Relaxed structures from a DFT study of these cases:
- the reaction MoOF5* + H2 → MoHOF4* + HF on amorphous Al2O3 with 7.2 OH per nm², carrying the product of MoF6 → MoF5* + F* (with one of the surface's O pulled off it and onto the Mo in the product's settled form, so that the unit has no bond to the surface)
- the reaction MoOF5* + H2 → MoHF5(OH)* on amorphous Al2O3 with 7.2 OH per nm², carrying the product of MoF6 → MoF5* + F* (with one of the surface's O pulled off it and onto the Mo in the product's settled form, so that the unit has no bond to the surface)
- H2 adsorbed on amorphous Al2O3 with 7.2 OH per nm², carrying the product of MoF6 → MoF5* + F* (with one of the surface's O pulled off it and onto the Mo in the product's settled form, so that the unit has no bond to the surface)

They can include metastable forms and reference structures, such as a clean host or a free molecule. Learned potentials proposed many of the starting structures, and made any amorphous part.

A slab (Al36F6H14MoO61), relaxed in r2SCAN+rVV10 with the first 52 atoms held:
118
Lattice="10.3634 0 0 -0.0736 10.699 0 0 0 30" pbc="T T F"
H 0.559 4.656 6
H 9.607 0.713 6.198
H 5.632 10.403 6.731
O 0.467 5.129 6.828
O 9.748 10.666 6.761
H 9.216 6.821 7.071
O 5.081 10.394 7.52
H 5.85 3.325 7.611
H 1.074 0.032 7.696
O 8.667 6.339 7.703
O 9.895 2.857 7.856
O 7.309 9.059 7.923
O 7.394 1.112 8.008
O 5.21 2.731 8.013
O 2.407 3.369 8.13
Al 9.449 4.684 8.081
Al 1.776 5.05 8.104
O 2.843 6.349 8.106
Al 8.641 10.293 8.097
O 1.708 0.529 8.281
Al 1.059 2.227 8.485
Al 5.694 1.061 8.626
O 7.882 4.029 8.639
O 9.609 8.793 8.656
Al 8.473 2.212 8.85
Al 5.698 9.097 8.78
Al 8.071 7.672 8.858
O 3.776 9.044 9.201
Al 3.864 3.176 9.336
O 0.419 4.942 9.326
O 9.387 0.712 9.424
Al 3.141 7.388 9.432
O 4.031 1.361 9.509
O 6.329 7.542 9.528
Al 2.936 10.63 9.5
O 5.972 10.427 9.972
Al 6.879 4.149 10.114
O 0.801 2.328 10.245
O 5.134 4.168 10.174
Al 10.305 8.272 10.16
O 1.593 7.613 10.329
O 9.011 7.104 10.36
O 7.605 2.534 10.503
O 2.728 4.054 10.619
Al 0.226 0.58 10.739
O 4.096 6.629 10.674
Al 0.954 4.024 10.781
O 1.936 10.629 10.955
O 7.274 5.504 11.122
Al 5.875 6.843 11.183
O 9.971 9.604 11.252
Al 4.009 4.947 11.604
Al 5.888 10.109 11.628
Al 8.893 5.934 11.704
O 10.083 4.578 11.962
Al 8.008 1.809 12.091
Al 1.994 7.285 12.083
O 9.726 1.303 12.204
O 6.37 8.445 12.187
O 4.391 10.567 12.448
O 6.889 0.526 12.582
O 2.484 5.657 12.591
O 5.24 5.968 12.62
O 0.288 7.457 12.689
Al 2.567 10.424 12.692
O 4.457 3.593 12.806
Al 10.113 9.167 12.908
O 2.748 8.55 13.044
O 7.58 3.077 13.207
O 2.291 1.501 13.29
O 8.646 5.957 13.514
O 0.912 10.266 13.524
Al 0.408 1.255 13.709
Al 5.981 3.37 13.786
Al 9.761 4.405 13.842
Al 3.493 2.571 13.873
Al 7.076 8.526 13.858
Al 5.366 0.257 13.985
O 8.822 8.658 13.968
O 0.118 2.886 14.337
Al 2.289 5.454 14.333
Al 5.139 6.177 14.322
O 5.08 1.918 14.489
Al 9.973 7.084 14.469
O 0.588 5.553 14.588
O 6.506 7.17 14.797
O 3.846 10.046 14.806
O 6.586 9.99 14.784
O 2.86 3.877 14.933
O 6.043 4.748 14.914
O 3.519 6.649 14.878
Al 2.834 8.404 14.927
O 9.443 0.802 14.964
Al 7.648 5.659 15.086
O 0.985 8.087 15.182
O 8.644 4.203 15.356
Al 9.132 2.518 15.582
Al 8.006 10.652 15.641
H 3.647 10.356 15.704
H 2.534 3.669 15.85
O 8.863 6.777 15.941
H 0.942 8.236 16.14
F 2.818 1.327 16.247
O 7.621 1.608 16.276
H 8.564 7.59 16.376
H 6.82 1.963 16.671
O 2.828 8.689 16.684
F 8.39 9.503 16.8
O 10.071 2.6 17.192
H 0.582 3.083 17.22
F 4.665 2.822 17.324
F 2.106 3.454 17.349
H 3.572 8.533 17.262
H 10.237 1.794 17.702
Mo 3.265 1.816 18.037
O 4.154 0.446 18.371
F 1.576 1.172 18.529
F 3.379 2.73 19.622
